Relaxed structures from a DFT study of interstitial N at the intrinsic stacking fault on (111) in Al (Fm-3m)

They can include metastable forms, forms that only their symmetry keeps from distorting, and reference structures, such as a clean host or a free molecule. Many lattices were held, and may come from another functional. Learned potentials proposed many of the starting structures, and made any amorphous part.

A periodic cell with the fault and a point defect at one site (132 Al and 1 N atoms), relaxed in r2SCAN:
133
Lattice="8.4618 -4.8854 0 0 9.7708 0 0 0 25.3872" pbc="T T T"
Al 8.456 -3.258 2.267
Al 4.231 -0.821 2.267
Al 7.048 -0.814 2.267
Al 2.82 1.627 2.268
Al 5.645 1.628 2.267
Al 8.461 1.627 2.271
Al 1.406 4.073 2.267
Al 4.233 4.073 2.267
Al 7.053 4.071 2.267
Al 2.82 6.509 2.267
Al 5.64 6.512 2.271
Al 1.408 8.95 2.267
Al 5.64 -1.63 4.573
Al 8.453 -1.626 4.564
Al 1.403 0.809 4.565
Al 4.236 0.809 4.565
Al 7.05 0.812 4.573
Al 2.82 3.262 4.565
Al 5.648 3.26 4.564
Al 8.461 3.255 4.573
Al 1.41 5.698 4.573
Al 4.23 5.698 4.573
Al 7.051 5.698 4.573
Al 2.82 8.131 4.564
Al 2.82 -0.018 6.849
Al 1.395 2.449 6.849
Al 4.244 2.449 6.849
Al 7.047 -2.441 6.879
Al 5.64 -0.001 6.889
Al 8.456 0 6.879
Al 7.054 2.444 6.879
Al 2.82 4.883 6.889
Al 5.645 4.885 6.879
Al 1.41 7.322 6.879
Al 4.229 7.322 6.879
Al -0.001 9.769 6.889
Al 2.82 1.627 9.054
Al 8.458 -3.25 9.186
Al 4.223 -0.823 9.186
Al 7.044 -0.812 9.182
Al 5.643 1.636 9.186
Al 8.461 1.627 9.187
Al 1.4 4.067 9.186
Al 4.239 4.067 9.186
Al 7.057 4.073 9.182
Al 2.82 6.504 9.182
Al 5.64 6.512 9.187
Al 1.416 8.948 9.186
Al 5.651 -1.657 11.505
Al 8.407 -1.599 11.509
Al 1.253 0.722 11.474
Al 4.386 0.722 11.474
Al 7.079 0.816 11.505
Al 8.45 3.229 11.505
Al 5.694 3.286 11.509
Al 2.82 3.435 11.474
Al 1.392 5.721 11.505
Al 4.247 5.721 11.505
Al 7.022 5.702 11.505
Al 2.82 8.079 11.509
N 2.82 1.627 11.886
Al 8.427 -3.245 13.844
Al 4.235 -0.853 13.844
Al 2.82 1.627 13.812
Al 5.674 1.641 13.844
Al 8.461 1.627 13.831
Al 1.38 4.092 13.844
Al 4.259 4.092 13.844
Al 5.64 6.512 13.831
Al 1.404 8.918 13.844
Al 7.04 -0.81 13.852
Al 7.061 4.076 13.852
Al 2.82 6.5 13.852
Al 8.45 -1.624 16.149
Al 1.413 0.814 16.141
Al 4.227 0.814 16.141
Al 2.82 3.251 16.141
Al 5.651 3.262 16.149
Al 2.82 8.128 16.149
Al 7.055 -4.071 16.154
Al 5.636 -1.627 16.154
Al 7.046 0.814 16.154
Al 1.41 5.693 16.154
Al 4.229 5.693 16.154
Al 0.003 8.144 16.154
Al 7.05 -2.445 18.45
Al 2.82 -0.005 18.447
Al 5.642 -0.003 18.448
Al 1.407 2.442 18.447
Al 4.232 2.442 18.447
Al 7.051 2.44 18.45
Al 0 4.884 18.45
Al 2.82 4.886 18.448
Al 5.64 4.884 18.45
Al 8.459 4.882 18.448
Al 1.408 7.327 18.45
Al 4.231 7.327 18.45
Al 2.82 1.627 20.75
Al 8.457 -3.259 20.752
Al 4.232 -0.819 20.752
Al 7.052 -0.817 20.756
Al 5.644 1.627 20.752
Al 8.461 1.627 20.757
Al 1.408 4.072 20.752
Al 4.232 4.072 20.752
Al 7.049 4.069 20.756
Al 2.82 6.513 20.756
Al 5.64 6.512 20.757
Al 1.408 8.952 20.752
Al 5.642 -1.629 23.053
Al 8.459 -1.629 23.054
Al 1.406 0.811 23.052
Al 4.233 0.811 23.052
Al 7.051 0.81 23.053
Al 2.82 3.259 23.052
Al 5.642 3.256 23.054
Al 8.459 3.256 23.053
Al 1.411 5.699 23.053
Al 4.228 5.699 23.053
Al 7.05 5.696 23.053
Al 2.82 8.138 23.054
Al 7.05 -2.443 25.354
Al 2.82 -0.004 25.353
Al 5.642 -0.003 25.353
Al 8.459 -0.002 25.354
Al 1.407 2.442 25.353
Al 4.232 2.442 25.353
Al 7.051 2.443 25.354
Al 2.82 4.886 25.353
Al 5.642 4.884 25.354
Al 8.459 4.883 25.353
Al 1.41 7.325 25.354
Al 4.229 7.325 25.354

A periodic cell with the fault and a point defect at one site (132 Al and 1 N atoms), relaxed in r2SCAN:
133
Lattice="8.4618 -4.8854 0 0 9.7708 0 0 0 25.3872" pbc="T T T"
Al 5.639 -3.256 2.275
Al 8.458 -3.256 2.275
Al 4.232 -0.816 2.276
Al 7.048 -0.816 2.275
Al 2.822 1.629 2.275
Al 5.641 1.63 2.275
Al 1.409 4.073 2.276
Al 4.232 4.07 2.275
Al 7.048 4.069 2.276
Al 0 6.511 2.275
Al 2.818 6.511 2.275
Al 1.409 8.953 2.275
Al 5.637 -1.627 4.574
Al 8.457 -1.627 4.576
Al 1.409 0.813 4.579
Al 4.234 0.816 4.576
Al 7.05 0.813 4.578
Al 2.824 3.259 4.576
Al 5.644 3.258 4.574
Al 8.46 3.251 4.576
Al 1.409 5.695 4.574
Al 4.23 5.699 4.578
Al 7.046 5.701 4.576
Al 2.82 8.136 4.576
Al 7.04 -2.438 6.877
Al 2.826 -0.005 6.878
Al 5.64 0 6.884
Al 8.46 -0.001 6.884
Al 1.409 2.449 6.878
Al 4.24 2.448 6.877
Al 7.051 2.441 6.884
Al 2.821 4.884 6.884
Al 5.64 4.886 6.884
Al 8.454 4.881 6.878
Al 1.409 7.316 6.877
Al 4.229 7.326 6.884
Al 8.445 -3.249 9.154
Al 4.233 -0.817 9.195
Al 7.048 -0.814 9.185
Al 2.835 1.637 9.154
Al 5.643 1.629 9.185
Al 1.409 4.074 9.195
Al 4.233 4.072 9.185
Al 7.047 4.068 9.195
Al -0.001 6.51 9.185
Al 2.819 6.51 9.185
Al 5.638 6.515 9.185
Al 1.409 8.937 9.154
Al 1.409 0.813 11.374
Al 2.833 -1.628 11.503
Al 5.652 -1.636 11.498
Al 4.235 0.801 11.503
Al 7.05 0.813 11.507
Al 5.628 3.249 11.498
Al 0.007 3.267 11.503
Al 2.811 3.267 11.503
Al 8.447 3.258 11.503
Al 1.409 5.713 11.498
Al 4.23 5.699 11.507
Al 7.045 5.686 11.503
Al 8.299 -3.165 13.796
Al 4.284 -0.846 13.833
Al 7.038 -0.788 13.838
Al 5.67 1.624 13.838
Al 8.443 1.603 13.838
Al 2.981 1.721 13.796
Al 6.996 4.039 13.833
Al 1.409 4.133 13.833
Al 4.242 4.098 13.838
Al 2.837 6.489 13.838
Al 5.61 6.51 13.838
Al 1.409 8.769 13.796
N 1.409 0.813 14.17
Al 1.409 0.813 16.105
Al 5.638 -1.628 16.165
Al 8.442 -1.61 16.159
Al 4.256 0.82 16.159
Al 7.05 0.813 16.15
Al 8.453 3.23 16.159
Al 2.838 3.276 16.159
Al 5.642 3.257 16.165
Al 1.409 5.696 16.165
Al 4.23 5.699 16.15
Al 7.024 5.705 16.159
Al 2.827 8.115 16.159
Al 0.005 0.003 18.445
Al 2.813 0.003 18.445
Al 1.409 2.434 18.445
Al 4.225 -2.44 18.457
Al 7.04 -2.438 18.456
Al 5.634 0.001 18.457
Al 4.24 2.448 18.456
Al 7.055 2.446 18.457
Al 0 4.879 18.457
Al 2.818 4.879 18.457
Al 5.646 4.886 18.457
Al 1.409 7.316 18.456
Al 8.46 -3.257 20.761
Al 4.228 -0.814 20.756
Al 7.049 -0.815 20.76
Al 2.821 1.628 20.761
Al 5.641 1.628 20.76
Al 1.409 4.068 20.756
Al 4.231 4.071 20.76
Al 7.052 4.071 20.756
Al -0.001 6.512 20.76
Al 2.819 6.512 20.76
Al 5.639 6.514 20.76
Al 1.409 8.954 20.761
Al 5.641 -1.63 23.063
Al 8.459 -1.626 23.059
Al 1.409 0.813 23.061
Al 4.234 0.814 23.059
Al 7.05 0.813 23.065
Al 2.822 3.259 23.059
Al 5.639 3.256 23.063
Al 8.459 3.253 23.059
Al 1.409 5.7 23.063
Al 4.23 5.699 23.065
Al 7.047 5.699 23.059
Al 2.821 8.138 23.059
Al 4.232 -2.443 25.361
Al 7.049 -2.443 25.362
Al 2.822 -0.003 25.362
Al 5.64 -0.003 25.361
Al 1.409 2.445 25.362
Al 4.232 2.443 25.362
Al 7.048 2.443 25.361
Al 0.001 4.886 25.361
Al 2.818 4.886 25.361
Al 5.64 4.882 25.361
Al 8.458 4.883 25.362
Al 1.409 7.325 25.362

A periodic cell with the fault and a point defect at one site (132 Al and 1 N atoms), relaxed in r2SCAN:
133
Lattice="8.4618 -4.8854 0 0 9.7708 0 0 0 25.3872" pbc="T T T"
Al 8.457 -3.256 2.268
Al 4.233 -0.817 2.269
Al 7.049 -0.814 2.263
Al 2.825 1.63 2.268
Al 5.644 1.628 2.263
Al 1.41 4.072 2.269
Al 4.234 4.071 2.263
Al 7.049 4.068 2.269
Al 0 6.509 2.263
Al 2.821 6.509 2.263
Al 5.638 6.514 2.263
Al 1.41 8.95 2.268
Al 5.639 -1.629 4.565
Al 8.457 -1.626 4.567
Al 1.41 0.813 4.562
Al 4.237 0.815 4.567
Al 7.051 0.813 4.566
Al 8.461 3.249 4.567
Al 2.826 3.259 4.567
Al 5.643 3.257 4.565
Al 1.41 5.696 4.565
Al 4.231 5.698 4.566
Al 7.045 5.7 4.567
Al 2.821 8.134 4.567
Al 7.043 -2.44 6.867
Al 2.842 -0.014 6.854
Al 5.648 -0.003 6.874
Al 8.459 0.006 6.874
Al 4.239 2.446 6.867
Al 7.047 2.435 6.874
Al 1.41 2.466 6.854
Al 2.823 4.891 6.874
Al 5.634 4.883 6.874
Al 8.44 4.871 6.854
Al 1.41 7.317 6.867
Al 4.236 7.321 6.874
Al 8.36 -3.2 9.156
Al 4.26 -0.833 9.18
Al 7.045 -0.802 9.187
Al 5.656 1.625 9.187
Al 8.453 1.615 9.187
Al 2.922 1.686 9.156
Al 1.41 4.103 9.18
Al 4.237 4.083 9.187
Al 7.022 4.053 9.18
Al 2.829 6.501 9.187
Al 5.627 6.511 9.187
Al 1.41 8.838 9.156
N 1.41 0.813 9.781
Al 5.644 -1.632 11.52
Al 8.446 -1.587 11.531
Al 4.276 0.805 11.531
Al 7.051 0.813 11.496
Al 8.432 3.22 11.531
Al 2.836 3.298 11.531
Al 5.638 3.254 11.52
Al 1.41 5.702 11.52
Al 4.231 5.698 11.496
Al 7.006 5.69 11.531
Al 2.85 8.106 11.531
Al 1.41 0.813 11.639
Al 7.053 -0.815 13.846
Al 5.641 1.625 13.846
Al 8.46 1.628 13.846
Al 4.229 4.071 13.846
Al 2.822 6.513 13.846
Al 5.641 6.511 13.846
Al 8.453 -3.253 13.854
Al 4.241 -0.822 13.853
Al 2.829 1.632 13.854
Al 1.41 4.082 13.853
Al 7.041 4.063 13.853
Al 1.41 8.945 13.854
Al 5.645 -1.633 16.157
Al 8.459 -1.624 16.16
Al 1.41 0.813 16.161
Al 4.238 0.812 16.16
Al 7.051 0.813 16.164
Al 8.458 3.25 16.16
Al 2.823 3.262 16.16
Al 5.637 3.253 16.157
Al 1.41 5.703 16.157
Al 4.231 5.698 16.164
Al 7.044 5.697 16.16
Al 2.825 8.135 16.16
Al 7.047 -2.442 18.453
Al 2.823 -0.003 18.453
Al 5.642 -0.002 18.453
Al 1.41 2.444 18.453
Al 4.235 2.444 18.453
Al 7.051 2.441 18.453
Al 0 4.885 18.453
Al 2.82 4.885 18.453
Al 5.64 4.883 18.453
Al 8.459 4.882 18.453
Al 1.41 7.321 18.453
Al 4.232 7.326 18.453
Al 5.64 -3.257 20.754
Al 8.46 -3.257 20.757
Al 4.232 -0.817 20.757
Al 7.049 -0.816 20.754
Al 2.822 1.628 20.757
Al 5.642 1.629 20.754
Al 1.41 4.071 20.757
Al 4.233 4.07 20.754
Al 7.05 4.069 20.757
Al 0.001 6.511 20.754
Al 2.819 6.511 20.754
Al 1.41 8.953 20.757
Al 7.051 -4.072 23.052
Al 5.641 -1.63 23.053
Al 8.46 -1.63 23.052
Al 1.41 0.813 23.051
Al 4.231 0.814 23.052
Al 7.051 0.813 23.052
Al 2.822 3.255 23.052
Al 5.641 3.255 23.053
Al 1.41 5.698 23.053
Al 4.231 5.698 23.052
Al 0.001 8.14 23.052
Al 2.82 8.14 23.052
Al 4.233 -2.444 25.353
Al 7.051 -2.444 25.354
Al 2.823 -0.003 25.354
Al 5.642 -0.003 25.353
Al 1.41 2.444 25.354
Al 4.231 2.442 25.354
Al 7.049 2.441 25.353
Al 0.001 4.886 25.353
Al 2.819 4.886 25.353
Al 5.64 4.882 25.353
Al 8.459 4.882 25.354
Al 1.41 7.326 25.354

A periodic cell with the fault and a point defect at one site (132 Al and 1 N atoms), relaxed in r2SCAN:
133
Lattice="8.4618 -4.8854 0 0 9.7708 0 0 0 25.3872" pbc="T T T"
Al 5.64 0.001 -0.001
Al 2.819 4.886 -0.001
Al 5.639 -3.256 2.293
Al 8.46 -3.254 2.292
Al 1.411 -0.814 2.292
Al 4.229 -0.816 2.29
Al 7.052 -0.813 2.29
Al 2.82 1.63 2.293
Al 5.638 1.631 2.29
Al 8.46 1.629 2.293
Al 1.407 4.073 2.29
Al 4.23 4.07 2.29
Al 7.048 4.071 2.292
Al 2.821 6.516 2.29
Al 7.049 -4.07 4.588
Al 2.82 -1.628 4.589
Al 5.639 -1.628 4.587
Al 8.46 -1.626 4.589
Al 1.41 0.816 4.588
Al 4.229 0.816 4.587
Al 7.051 0.815 4.587
Al 2.82 3.257 4.587
Al 5.639 3.257 4.589
Al 8.46 3.256 4.588
Al 1.408 5.7 4.587
Al 4.229 5.702 4.587
Al 8.46 -4.885 6.891
Al 4.229 -2.441 6.889
Al 7.047 -2.44 6.89
Al 2.822 0.002 6.89
Al 5.64 0.001 6.89
Al 8.46 0 6.889
Al 1.411 2.446 6.89
Al 4.23 2.444 6.889
Al 7.049 2.44 6.89
Al 2.819 4.886 6.89
Al 5.636 4.887 6.89
Al 1.409 7.326 6.89
Al 5.636 -3.254 9.183
Al 8.46 -3.252 9.188
Al 1.413 -0.816 9.188
Al 4.23 -0.813 9.182
Al 7.05 -0.813 9.182
Al 2.822 1.631 9.183
Al 5.639 1.629 9.182
Al 8.46 1.625 9.183
Al 1.409 4.073 9.182
Al 4.228 4.072 9.182
Al 7.046 4.07 9.188
Al 2.82 6.514 9.182
Al 7.045 -4.068 11.491
Al 2.824 -1.631 11.499
Al 5.638 -1.625 11.491
Al 8.46 -1.622 11.499
Al 1.413 0.818 11.491
Al 4.232 0.815 11.491
Al 7.048 0.813 11.491
Al 2.82 3.261 11.491
Al 5.634 3.255 11.499
Al 8.46 3.252 11.491
Al 1.41 5.698 11.491
Al 4.226 5.7 11.491
Al 5.633 -3.252 13.814
Al 8.46 -3.234 13.8
Al 1.428 -0.825 13.8
Al 4.24 -0.814 13.82
Al 7.045 -0.804 13.82
Al 2.825 1.633 13.814
Al 5.634 1.62 13.82
Al 8.46 1.622 13.814
Al 1.414 4.082 13.82
Al 4.218 4.072 13.82
Al 7.03 4.061 13.8
Al 2.825 6.506 13.82
Al 6.95 -4.013 16.117
Al 2.849 -1.645 16.138
Al 5.635 -1.614 16.15
Al 8.46 -1.593 16.138
Al 4.244 0.812 16.15
Al 7.04 0.804 16.15
Al 1.508 0.873 16.117
Al 8.46 3.143 16.117
Al 5.61 3.24 16.138
Al 2.823 3.272 16.15
Al 1.419 5.69 16.15
Al 4.215 5.697 16.15
N 8.46 -4.885 16.742
Al 4.222 -2.438 18.467
Al 7.025 -2.411 18.477
Al 2.858 0.007 18.477
Al 5.64 0.001 18.451
Al 8.46 -0.007 18.467
Al 4.236 2.448 18.467
Al 7.036 2.407 18.477
Al 1.433 2.474 18.477
Al 2.819 4.886 18.451
Al 5.601 4.892 18.477
Al 1.423 7.292 18.477
Al 8.46 -4.885 18.593
Al 5.624 -3.247 20.781
Al 8.46 -3.245 20.788
Al 1.419 -0.819 20.788
Al 4.226 -0.809 20.778
Al 7.048 -0.819 20.778
Al 2.835 1.638 20.781
Al 5.645 1.63 20.778
Al 8.46 1.611 20.781
Al 1.411 4.067 20.778
Al 4.233 4.077 20.778
Al 7.04 4.066 20.788
Al 2.813 6.515 20.778
Al 7.047 -4.069 23.082
Al 2.821 -1.629 23.084
Al 5.639 -1.626 23.08
Al 8.46 -1.626 23.084
Al 1.412 0.817 23.082
Al 4.231 0.815 23.08
Al 7.049 0.814 23.08
Al 2.819 3.259 23.08
Al 5.638 3.257 23.084
Al 8.46 3.254 23.082
Al 1.41 5.699 23.08
Al 4.228 5.7 23.08
Al 8.46 -4.885 25.379
Al 4.23 -2.442 25.381
Al 7.047 -2.439 25.379
Al 2.823 0.002 25.379
Al 8.46 0.002 25.381
Al 1.411 2.446 25.379
Al 4.229 2.443 25.381
Al 7.049 2.44 25.379
Al 5.636 4.887 25.379
Al 1.41 7.325 25.379

A periodic cell with the fault and a point defect at one site (132 Al and 1 N atoms), relaxed in r2SCAN:
133
Lattice="8.4618 -4.8854 0 0 9.7708 0 0 0 25.3872" pbc="T T T"
N 2.821 1.628 0.551
Al 5.642 -3.258 2.282
Al 8.425 -3.251 2.31
Al 4.244 -0.85 2.31
Al 7.042 -0.809 2.305
Al 5.679 1.634 2.31
Al 1.387 4.099 2.31
Al 4.256 4.099 2.31
Al 7.062 4.076 2.305
Al 0.001 6.513 2.282
Al 2.821 6.502 2.305
Al 1.398 8.92 2.31
Al 2.821 1.628 2.407
Al 7.056 -4.066 4.61
Al 5.635 -1.629 4.61
Al 8.446 -1.62 4.614
Al 1.403 0.809 4.614
Al 4.239 0.809 4.614
Al 7.048 0.819 4.61
Al 2.821 3.265 4.614
Al 5.658 3.265 4.614
Al 1.408 5.693 4.61
Al 4.234 5.693 4.61
Al 0.007 8.142 4.61
Al 2.821 8.123 4.614
Al 7.05 -2.444 6.915
Al 0 -0.001 6.918
Al 2.821 -0.004 6.915
Al 5.642 -0.001 6.918
Al 1.408 2.444 6.915
Al 4.235 2.444 6.915
Al 7.054 2.442 6.915
Al 0 4.886 6.915
Al 2.821 4.885 6.918
Al 5.643 4.886 6.915
Al 1.41 7.326 6.915
Al 4.233 7.326 6.915
Al 5.642 -3.258 9.216
Al 8.459 -3.258 9.209
Al 4.233 -0.818 9.209
Al 7.053 -0.816 9.212
Al 2.821 1.628 9.208
Al 5.645 1.628 9.209
Al 1.409 4.073 9.209
Al 4.233 4.073 9.209
Al 7.051 4.07 9.212
Al 0.001 6.513 9.216
Al 2.821 6.514 9.212
Al 1.409 8.953 9.209
Al 7.053 -4.073 11.518
Al 5.642 -1.627 11.518
Al 1.409 0.813 11.516
Al 4.233 0.813 11.516
Al 7.051 0.812 11.518
Al 0 3.257 11.52
Al 2.821 3.258 11.516
Al 5.643 3.257 11.52
Al 1.413 5.698 11.518
Al 4.23 5.698 11.518
Al 0 8.143 11.518
Al 2.821 8.14 11.52
Al 5.642 -3.258 13.835
Al 1.413 -0.815 13.836
Al 4.23 -0.815 13.836
Al 7.052 -0.815 13.835
Al 0.002 1.629 13.836
Al 2.821 1.628 13.835
Al 5.641 1.629 13.836
Al 1.41 4.069 13.836
Al 4.232 4.069 13.836
Al 7.052 4.07 13.835
Al 0.001 6.513 13.835
Al 2.821 6.513 13.835
Al 7.052 -4.072 16.142
Al 5.642 -1.629 16.142
Al 8.46 -1.628 16.144
Al 1.408 0.812 16.145
Al 4.234 0.812 16.145
Al 7.052 0.813 16.142
Al 2.821 3.259 16.145
Al 5.645 3.258 16.144
Al 1.411 5.699 16.142
Al 4.231 5.699 16.142
Al 0 8.142 16.142
Al 2.821 8.138 16.144
Al 7.05 -2.442 18.434
Al 2.821 -0.007 18.443
Al 5.644 -0.002 18.441
Al 8.46 0.001 18.434
Al 1.406 2.445 18.443
Al 4.237 2.445 18.443
Al 7.055 2.443 18.434
Al 2.821 4.887 18.441
Al 5.644 4.886 18.434
Al 8.46 4.883 18.441
Al 1.411 7.325 18.434
Al 4.232 7.325 18.434
Al 5.642 -3.258 20.741
Al 8.456 -3.256 20.743
Al 4.233 -0.822 20.743
Al 7.051 -0.814 20.739
Al 2.821 1.628 20.742
Al 5.648 1.63 20.743
Al 1.406 4.075 20.743
Al 4.236 4.075 20.743
Al 7.053 4.071 20.739
Al 0.001 6.513 20.741
Al 2.821 6.512 20.739
Al 1.409 8.949 20.743
Al 5.65 -1.637 23.044
Al 8.457 -1.626 23.04
Al 1.387 0.8 23.029
Al 4.255 0.8 23.029
Al 7.063 0.81 23.044
Al 8.454 3.248 23.044
Al 2.821 3.283 23.029
Al 5.647 3.259 23.04
Al 1.408 5.71 23.044
Al 4.234 5.71 23.044
Al 7.041 5.696 23.044
Al 2.821 8.135 23.04
Al 2.821 -0.122 25.336
Al 1.306 2.503 25.336
Al 4.337 2.503 25.336
Al 7.037 -2.445 25.366
Al 5.669 -0.016 25.353
Al 8.457 0.013 25.366
Al 7.067 2.44 25.366
Al 2.821 4.916 25.353
Al 5.648 4.898 25.366
Al 8.435 4.869 25.353
Al 1.402 7.315 25.366
Al 4.24 7.315 25.366

A periodic cell with the fault and a point defect at one site (132 Al and 1 N atoms), relaxed in r2SCAN:
133
Lattice="8.4618 -4.8854 0 0 9.7708 0 0 0 25.3872" pbc="T T T"
N 1.411 0.831 1.122
Al 8.428 -3.237 2.308
Al 4.244 -0.822 2.294
Al 7.048 -0.808 2.28
Al 2.856 1.648 2.308
Al 5.649 1.628 2.281
Al 8.459 1.622 2.282
Al 1.411 4.093 2.297
Al 4.235 4.077 2.28
Al 7.039 4.063 2.294
Al 2.825 6.507 2.282
Al 5.634 6.514 2.281
Al 1.411 8.922 2.304
Al 5.642 -1.63 4.585
Al 1.411 0.812 4.607
Al 4.238 0.812 4.598
Al 7.052 0.812 4.591
Al -0.001 3.261 4.598
Al 2.823 3.261 4.598
Al 5.641 3.256 4.585
Al 8.459 3.251 4.598
Al 1.411 5.698 4.588
Al 4.231 5.698 4.591
Al 7.046 5.697 4.598
Al 2.825 8.136 4.598
Al 7.049 -2.443 6.901
Al 2.822 -0.002 6.898
Al 5.642 0 6.901
Al 8.46 -0.003 6.901
Al 1.411 2.442 6.897
Al 4.235 2.443 6.901
Al 7.054 2.44 6.9
Al 2.823 4.882 6.901
Al 5.642 4.886 6.901
Al 1.411 7.323 6.902
Al 4.23 7.326 6.9
Al -0.001 9.769 6.898
Al 8.458 -3.257 9.197
Al 4.233 -0.817 9.2
Al 7.051 -0.815 9.2
Al 2.825 1.629 9.197
Al 5.643 1.628 9.2
Al 1.411 4.071 9.2
Al 4.233 4.07 9.2
Al 7.051 4.069 9.2
Al 0.001 6.511 9.2
Al 2.821 6.511 9.2
Al 5.64 6.513 9.2
Al 1.411 8.95 9.197
Al 5.64 -1.63 11.511
Al 8.461 -1.627 11.508
Al 1.411 0.812 11.511
Al 4.236 0.812 11.508
Al 7.052 0.812 11.509
Al 2.823 3.258 11.508
Al 5.644 3.256 11.511
Al 8.46 3.251 11.508
Al 1.411 5.695 11.51
Al 4.232 5.697 11.509
Al 7.048 5.697 11.508
Al 2.823 8.137 11.508
Al 5.641 -3.255 13.833
Al 8.459 -3.255 13.832
Al 4.231 -0.814 13.834
Al 7.05 -0.815 13.833
Al 2.825 1.63 13.832
Al 5.643 1.63 13.833
Al 1.411 4.071 13.834
Al 4.234 4.071 13.833
Al 7.052 4.071 13.834
Al 0.002 6.512 13.833
Al 2.82 6.512 13.833
Al 1.411 8.952 13.832
Al 2.824 -1.63 16.147
Al 5.643 -1.629 16.144
Al 1.411 0.815 16.141
Al 4.235 0.813 16.147
Al 7.052 0.815 16.147
Al 0 3.261 16.147
Al 2.822 3.261 16.147
Al 5.64 3.256 16.144
Al 8.46 3.255 16.147
Al 1.411 5.702 16.144
Al 4.231 5.7 16.147
Al 7.049 5.699 16.147
Al 4.234 -2.443 18.442
Al 7.051 -2.442 18.441
Al 2.825 -0.002 18.445
Al 5.643 -0.002 18.442
Al 1.411 2.447 18.445
Al 4.233 2.443 18.441
Al 7.05 2.442 18.442
Al 0.002 4.888 18.442
Al 2.82 4.888 18.442
Al 5.64 4.884 18.442
Al 8.459 4.883 18.445
Al 1.411 7.327 18.441
Al 8.461 -3.256 20.752
Al 4.233 -0.815 20.75
Al 7.054 -0.813 20.75
Al 2.823 1.63 20.752
Al 5.641 1.627 20.751
Al 1.411 4.074 20.751
Al 4.23 4.072 20.75
Al 7.05 4.07 20.75
Al -0.001 6.515 20.751
Al 2.823 6.515 20.751
Al 5.642 6.512 20.751
Al 1.411 8.954 20.752
Al 8.457 -1.625 23.049
Al 1.411 0.813 23.033
Al 4.237 0.816 23.05
Al 2.826 3.26 23.049
Al 8.461 3.25 23.05
Al 7.047 5.701 23.05
Al 2.823 8.136 23.05
Al 5.641 -1.628 23.061
Al 7.052 0.813 23.057
Al 5.643 3.258 23.061
Al 1.411 5.698 23.063
Al 4.232 5.699 23.057
Al 2.855 -0.019 25.343
Al 1.411 2.49 25.338
Al 8.429 4.866 25.343
Al 7.035 -2.433 25.354
Al 5.649 0 25.371
Al 8.458 0.007 25.371
Al 7.048 2.437 25.37
Al 4.249 2.453 25.354
Al 2.825 4.892 25.371
Al 5.635 4.886 25.371
Al 1.411 7.315 25.358
Al 4.235 7.322 25.37
